Relaxed structures from a DFT study of Ru on Si's site in Si (Fd-3m)

They can include metastable forms, forms that only their symmetry keeps from distorting, and reference structures, such as a clean host or a free molecule. Many lattices were held, and may come from another functional. Learned potentials proposed many of the starting structures, and made any amorphous part.

A supercell with the defect (1 Ru and 215 Si atoms), relaxed in r2SCAN:
216
Lattice="16.3327 0 0 0 0 16.3327 0 -16.3327 0" pbc="T T T"
Si 0.679 -15.653 0.681
Si 6.123 -15.652 0.68
Si 11.568 -15.653 0.681
Si 3.401 -12.931 0.68
Si 8.847 -12.93 0.681
Si 14.29 -12.931 0.681
Si 0.681 -10.209 0.68
Si 6.124 -10.208 0.681
Si 11.569 -10.208 0.681
Si 3.402 -7.486 0.681
Si 8.847 -7.486 0.68
Si 14.292 -7.484 0.679
Si 0.68 -4.764 0.681
Si 6.125 -4.763 0.681
Si 11.57 -4.763 0.679
Si 3.402 -2.042 0.681
Si 8.849 -2.041 0.679
Si 14.291 -2.041 0.68
Si 4.763 -14.291 2.041
Si 10.208 -14.292 2.042
Si 15.652 -14.291 2.042
Si 2.041 -11.569 2.041
Si 7.486 -11.569 2.041
Si 12.931 -11.569 2.042
Si 4.764 -8.847 2.041
Si 10.208 -8.847 2.041
Si 15.65 -8.846 2.041
Si 2.041 -6.124 2.042
Si 7.486 -6.125 2.041
Si 12.931 -6.125 2.04
Si 4.764 -3.402 2.042
Si 10.208 -3.402 2.04
Si 15.652 -3.402 2.041
Si 2.042 -0.68 2.041
Si 7.487 -0.682 2.041
Si 12.93 -0.68 2.041
Si 3.402 -15.653 3.403
Si 8.848 -15.652 3.404
Si 14.291 -15.653 3.403
Si 0.68 -12.931 3.403
Si 6.124 -12.931 3.403
Si 11.57 -12.931 3.404
Si 3.402 -10.208 3.403
Si 8.847 -10.209 3.403
Si 14.292 -10.209 3.404
Si 0.681 -7.485 3.404
Si 6.124 -7.486 3.403
Si 11.569 -7.486 3.403
Si 3.402 -4.763 3.404
Si 8.847 -4.763 3.403
Si 14.29 -4.764 3.402
Si 0.679 -2.041 3.403
Si 6.123 -2.041 3.404
Si 11.569 -2.042 3.402
Si 2.042 -14.291 4.763
Si 7.486 -14.292 4.764
Si 12.932 -14.293 4.766
Si 4.764 -11.569 4.764
Si 10.209 -11.57 4.764
Si 15.653 -11.571 4.766
Si 2.041 -8.847 4.764
Si 7.486 -8.847 4.764
Si 12.931 -8.848 4.763
Si 4.763 -6.124 4.764
Si 10.209 -6.124 4.764
Si 15.65 -6.122 4.766
Si 2.04 -3.4 4.766
Si 7.485 -3.402 4.763
Si 12.93 -3.403 4.763
Si 4.762 -0.68 4.766
Si 10.211 -0.683 4.766
Si 15.653 -0.68 4.764
Si 0.681 -15.652 6.124
Si 6.124 -15.653 6.125
Si 11.573 -15.652 6.129
Si 3.402 -12.931 6.126
Si 8.848 -12.931 6.126
Si 14.292 -12.934 6.129
Si 0.68 -10.209 6.125
Si 6.124 -10.208 6.125
Si 11.57 -10.21 6.126
Si 3.402 -7.485 6.126
Si 8.847 -7.486 6.125
Si 14.29 -7.486 6.125
Si 0.681 -4.76 6.129
Si 6.123 -4.763 6.126
Si 11.569 -4.764 6.126
Si 3.398 -2.041 6.129
Si 8.846 -2.042 6.126
Si 14.29 -2.043 6.123
Si 4.764 -14.291 7.486
Si 10.21 -14.293 7.487
Si 15.659 -14.297 7.492
Si 2.042 -11.569 7.486
Si 7.486 -11.569 7.486
Si 12.932 -11.571 7.487
Si 4.763 -8.847 7.486
Si 10.208 -8.847 7.486
Si 15.652 -8.847 7.486
Si 2.04 -6.123 7.487
Si 7.486 -6.124 7.486
Si 12.929 -6.126 7.486
Si 4.762 -3.4 7.487
Si 10.207 -3.403 7.486
Si 15.643 -3.396 7.492
Si 2.035 -0.674 7.492
Si 7.486 -0.68 7.486
Si 12.936 -0.69 7.492
Si 3.403 -15.652 8.847
Si 8.847 -15.653 8.848
Si 0.681 -12.93 8.847
Si 6.124 -12.931 8.847
Si 11.573 -12.935 8.847
Si 3.402 -10.209 8.847
Si 8.847 -10.209 8.847
Si 14.291 -10.208 8.848
Si 0.679 -7.486 8.848
Si 6.123 -7.485 8.847
Si 11.568 -7.486 8.848
Si 3.398 -4.76 8.847
Si 8.847 -4.764 8.848
Si 14.289 -4.766 8.847
Si 6.124 -2.041 8.848
Si 11.567 -2.044 8.847
Si 14.313 -15.676 8.87
Si 0.657 -2.02 8.87
Si 2.035 -14.298 10.202
Si 7.486 -14.291 10.208
Si 12.936 -14.298 10.218
Si 4.762 -11.571 10.207
Si 10.211 -11.571 10.21
Si 15.653 -11.57 10.208
Si 2.042 -8.847 10.208
Si 7.487 -8.846 10.21
Si 12.93 -8.847 10.208
Si 4.762 -6.122 10.21
Si 10.212 -6.121 10.208
Si 15.652 -6.123 10.208
Si 2.035 -3.396 10.218
Si 7.486 -3.402 10.208
Si 12.939 -3.394 10.202
Si 4.763 -0.68 10.208
Si 10.209 -0.68 10.208
Ru 15.66 -0.673 10.198
Si 0.657 -15.676 11.547
Si 14.323 -2.01 11.537
Si 6.124 -15.653 11.569
Si 11.567 -15.652 11.572
Si 3.398 -12.934 11.568
Si 8.846 -12.931 11.57
Si 14.29 -12.928 11.57
Si 0.68 -10.208 11.569
Si 6.123 -10.21 11.568
Si 11.569 -10.208 11.57
Si 3.402 -7.486 11.57
Si 8.849 -7.484 11.568
Si 14.291 -7.486 11.569
Si 0.68 -4.766 11.571
Si 6.125 -4.764 11.57
Si 11.575 -4.758 11.568
Si 3.405 -2.043 11.57
Si 8.847 -2.041 11.569
Si 4.761 -14.292 12.928
Si 10.207 -14.291 12.931
Si 15.643 -14.298 12.924
Si 2.04 -11.571 12.928
Si 7.485 -11.569 12.929
Si 12.93 -11.568 12.93
Si 4.764 -8.848 12.929
Si 10.208 -8.845 12.929
Si 15.652 -8.847 12.93
Si 2.042 -6.126 12.931
Si 7.487 -6.124 12.929
Si 12.932 -6.122 12.928
Si 4.765 -3.403 12.93
Si 10.211 -3.401 12.928
Si 15.658 -3.394 12.921
Si 2.035 -0.69 12.924
Si 7.486 -0.68 12.93
Si 12.939 -0.674 12.921
Si 3.398 -15.652 14.287
Si 8.847 -15.653 14.292
Si 14.289 -15.652 14.293
Si 0.681 -12.935 14.287
Si 6.123 -12.931 14.29
Si 11.569 -12.931 14.291
Si 3.402 -10.21 14.29
Si 8.847 -10.208 14.291
Si 14.29 -10.208 14.291
Si 0.68 -7.486 14.292
Si 6.125 -7.486 14.291
Si 11.57 -7.484 14.29
Si 3.402 -4.764 14.291
Si 8.848 -4.763 14.29
Si 14.292 -4.758 14.285
Si 0.68 -2.044 14.293
Si 6.125 -2.042 14.291
Si 11.575 -2.041 14.286
Si 15.65 -11.571 15.649
Si 15.652 -6.121 15.648
Si 12.932 -3.401 15.649
Si 4.762 -0.682 15.649
Si 10.212 -0.68 15.648
Si 2.04 -14.293 15.651
Si 7.486 -14.291 15.652
Si 12.929 -14.291 15.653
Si 4.763 -11.57 15.652
Si 10.209 -11.569 15.652
Si 2.041 -8.847 15.652
Si 7.486 -8.847 15.652
Si 12.931 -8.845 15.652
Si 4.764 -6.124 15.652
Si 10.209 -6.124 15.651
Si 2.042 -3.403 15.653
Si 7.487 -3.402 15.652
Si 15.652 -0.68 15.651
